Relaxed surfaces of BeC6Si6 (P-3m1)

Miller indices refer to the conventional cell with roughly a = 3.1 Å, c = 17.1 Å. A slab's termination, or an adsorbate's site, needn't be the most stable one. Unless it was free, the lattice is the bulk crystal's, which may come from another functional.

A (0001) slab (1 Be, 6 C and 6 Si atoms), relaxed in r2SCAN:
13
Lattice="3.091 0 0 -1.5455 2.6768 0 0 0 28.3173" pbc="T T F"
Si 0 0 6.954
C 0 1.785 7.465
Si 0 1.785 9.391
C 1.545 0.892 9.996
Si 1.545 0.892 11.908
C 0 0 12.496
Be 0 0 14.159
C 0 0 15.821
Si 0 1.785 16.409
C 0 1.785 18.321
Si 1.545 0.892 18.926
C 1.545 0.892 20.852
Si 0 0 21.364

A (01-19) slab (7 Be, 42 C and 42 Si atoms), relaxed in r2SCAN with the first 39 atoms held:
91
Lattice="3.091 0 0 -1.5455 29.4731 0 0 0 24.3255" pbc="T T F"
Be 0 4.376 9.944
C 1.545 7.518 10.133
C 1.545 11.872 10.15
Si 0 17.333 10.146
Si 0 8.595 10.154
Si 0 12.962 10.152
C 1.545 16.237 10.152
Si 1.545 2.346 11.276
C 0 3.422 11.297
Si 0 23.081 11.284
C 1.545 24.177 11.278
Si 0 27.451 11.278
C 1.545 28.541 11.28
Be 1.545 6.564 11.486
C 0 9.706 11.675
Si 1.545 10.783 11.696
C 0 14.06 11.692
Si 1.545 15.15 11.695
C 0 18.425 11.694
Si 1.545 19.521 11.688
Si 0 0.166 12.82
C 1.545 1.256 12.822
Si 0 4.534 12.818
C 1.545 5.61 12.839
Si 1.545 25.269 12.826
C 0 26.365 12.82
Be 0 8.752 13.028
C 1.545 11.894 13.217
Si 0 12.971 13.238
C 1.545 16.249 13.234
Si 0 17.338 13.237
C 1.545 20.613 13.236
Si 0 21.709 13.23
Si 1.545 2.355 14.362
C 0 3.444 14.364
Si 1.545 6.722 14.36
C 0 7.799 14.381
Si 0 27.457 14.368
C 1.545 28.553 14.362
C 1.546 3.296 7.038
C 1.545 7.553 7.091
C 1.545 11.936 7.098
Be -0.004 0.406 7.235
Si 0 8.388 7.311
Si -0.001 12.761 7.306
Si 0.001 4.031 7.368
Be 1.544 1.941 8.039
Si -0.009 18.605 8.204
C 1.542 24.152 8.213
C 1.544 28.448 8.152
Si -0.002 27.577 8.438
C -0.001 14.172 8.501
C 1.537 19.516 8.463
Si -0.003 23.307 8.456
C 0 5.382 8.618
Si 1.546 6.423 8.565
C 0 9.731 8.578
Si 1.545 10.785 8.555
Si 1.545 15.205 8.629
C 1.545 1.233 9.728
Si 1.541 20.854 9.704
C -0.004 21.942 9.705
Si 1.543 25.241 9.697
Si -0.001 0.21 9.771
C -0.002 26.324 9.75
Be 1.546 10.97 14.603
C 0 14.109 14.736
Si 1.546 15.14 14.784
C 0 18.45 14.801
Si 1.546 19.516 14.838
C 0 22.864 14.802
Si 1.546 23.944 14.809
Si 0 0.102 15.898
C 1.545 5.581 15.931
C 1.545 9.945 15.937
C 1.545 1.147 16.002
Si 0 4.532 15.96
Si 0 8.902 15.969
Si 0 21.499 16.049
Si 0 17.089 16.068
C 1.546 25.274 16.061
Be 0 13.46 16.302
C 1.546 16.25 16.292
C 1.546 20.666 16.282
Si 0.001 26.186 16.301
Si 1.546 11.405 17.06
Si 1.545 2.553 17.203
Si 1.546 6.921 17.205
C 0 12.207 17.335
C 0 3.378 17.413
C 0 7.75 17.427

A (11-20) slab (7 Be, 42 C and 42 Si atoms), relaxed in r2SCAN:
91
Lattice="5.3537 0 0 0 16.9782 0 0 0 22.9929" pbc="T T F"
Be 0 0 6.684
C 0.135 1.6 6.898
C 1.862 4.147 6.89
C 3.626 6.638 6.863
C 1.728 10.34 6.863
C 3.492 12.831 6.89
C 5.219 15.378 6.898
Si 1.678 2.389 7.124
Si 3.445 4.881 7.138
Si 5.204 7.338 7.134
Si 0.15 9.64 7.134
Si 1.909 12.097 7.138
Si 3.675 14.589 7.124
Be 2.677 0 8.259
Si 4.559 2.224 8.349
Si 0.795 14.754 8.349
C 2.789 1.644 8.391
C 4.54 4.128 8.404
Si 0.946 4.754 8.371
C 0.959 6.64 8.406
Si 2.718 7.305 8.352
Si 2.636 9.673 8.352
C 4.395 10.338 8.406
Si 4.408 12.224 8.371
C 0.813 12.85 8.404
C 2.564 15.334 8.391
Be 0 0 9.834
C 3.588 6.668 9.946
C 1.765 10.31 9.946
C 0.07 1.659 9.951
Si 1.848 2.242 9.961
C 1.831 4.149 9.953
Si 3.609 4.765 9.969
Si 0.012 7.296 9.973
Si 5.342 9.683 9.973
Si 1.744 12.213 9.969
C 3.523 12.829 9.953
Si 3.505 14.736 9.961
C 5.284 15.319 9.951
Be 2.677 0 11.496
C 2.757 1.654 11.496
Si 4.541 2.235 11.496
C 4.517 4.143 11.496
Si 0.945 4.752 11.496
C 0.928 6.652 11.496
Si 2.704 7.3 11.496
Si 2.649 9.678 11.496
C 4.426 10.327 11.496
Si 4.409 12.226 11.496
C 0.836 12.835 11.496
Si 0.813 14.743 11.496
C 2.597 15.324 11.496
C 0.07 1.659 13.042
Si 1.848 2.242 13.032
C 1.831 4.149 13.04
Si 3.609 4.765 13.024
C 3.588 6.668 13.047
Si 0.012 7.296 13.02
Si 5.342 9.683 13.02
C 1.765 10.31 13.047
Si 1.744 12.213 13.024
C 3.523 12.829 13.04
Si 3.505 14.736 13.032
C 5.284 15.319 13.042
Be 0 0 13.158
C 2.789 1.644 14.602
Si 4.559 2.224 14.644
C 4.54 4.128 14.589
Si 0.946 4.754 14.622
C 0.959 6.64 14.587
Si 2.718 7.305 14.641
Si 2.636 9.673 14.641
C 4.395 10.338 14.587
Si 4.408 12.224 14.622
C 0.813 12.85 14.589
Si 0.795 14.754 14.644
C 2.564 15.334 14.602
Be 2.677 0 14.734
Si 1.678 2.389 15.869
Si 3.445 4.881 15.855
Si 5.204 7.338 15.859
Si 0.15 9.64 15.859
Si 1.909 12.097 15.855
Si 3.675 14.589 15.869
C 0.135 1.6 16.094
C 1.862 4.147 16.103
C 3.626 6.638 16.13
C 1.728 10.34 16.13
C 3.492 12.831 16.103
C 5.219 15.378 16.094
Be 0 0 16.309

A (01-12) slab (5 Be, 30 C and 30 Si atoms), relaxed in r2SCAN with the first 15 atoms held:
65
Lattice="3.091 0 0 0 17.8023 0 0 0 24.9276" pbc="T T F"
C 1.545 17.028 10.409
C 0 3.189 11.966
C 1.545 5.836 12.067
Si 1.545 11.646 12.106
C 0 8.501 12.162
Si 0 14.321 12.198
Si 1.545 16.99 12.292
Be 0 1.61 12.464
Si 1.545 4.032 12.636
Si 0 6.701 12.73
Si 1.545 9.376 12.822
C 0 12.522 12.765
C 1.545 15.186 12.861
C 0 0.031 12.962
C 1.545 3.994 14.519
C 0 6.017 6.678
Si 1.545 6.897 6.653
C 1.545 12.645 6.834
Si 0 11.751 6.901
Be 0 16.97 7.109
C 0 0.789 7.226
Si 1.545 1.679 7.33
Si 1.545 14.38 7.641
C 0 15.46 7.737
C 1.545 3.429 7.774
Si 0 4.523 7.752
Si 1.545 8.93 7.821
C 0 10.063 7.784
C 1.545 2.589 9.304
Be 1.545 0.763 9.505
C 0 5.096 9.539
C 1.545 7.88 9.54
Si 0 10.795 9.623
Si 0 16.081 9.717
Si 1.545 13.547 9.76
Si 0 3.305 10.131
Si 1.545 5.981 10.122
C 1.545 11.712 10.172
Si 0 8.619 10.332
C 0 14.351 10.418
C 0 6.671 14.509
Si 0 12.404 14.595
C 1.545 9.311 14.756
Si 1.545 15.042 14.806
Si 0 17.717 14.797
Si 0 4.941 15.211
Si 1.545 7.475 15.167
Si 0 10.227 15.305
Be 1.545 2.457 15.422
C 1.545 13.142 15.387
C 0 15.926 15.388
C 1.545 0.631 15.624
C 0 10.959 17.144
Si 1.545 12.092 17.106
C 0 5.562 17.19
Si 0 16.5 17.176
C 1.545 17.593 17.153
Si 1.545 6.642 17.286
Si 1.545 1.541 17.597
C 0 2.431 17.701
Be 0 4.052 17.818
Si 0 9.271 18.026
C 1.545 8.377 18.093
C 0 15.005 18.25
Si 1.545 14.125 18.275
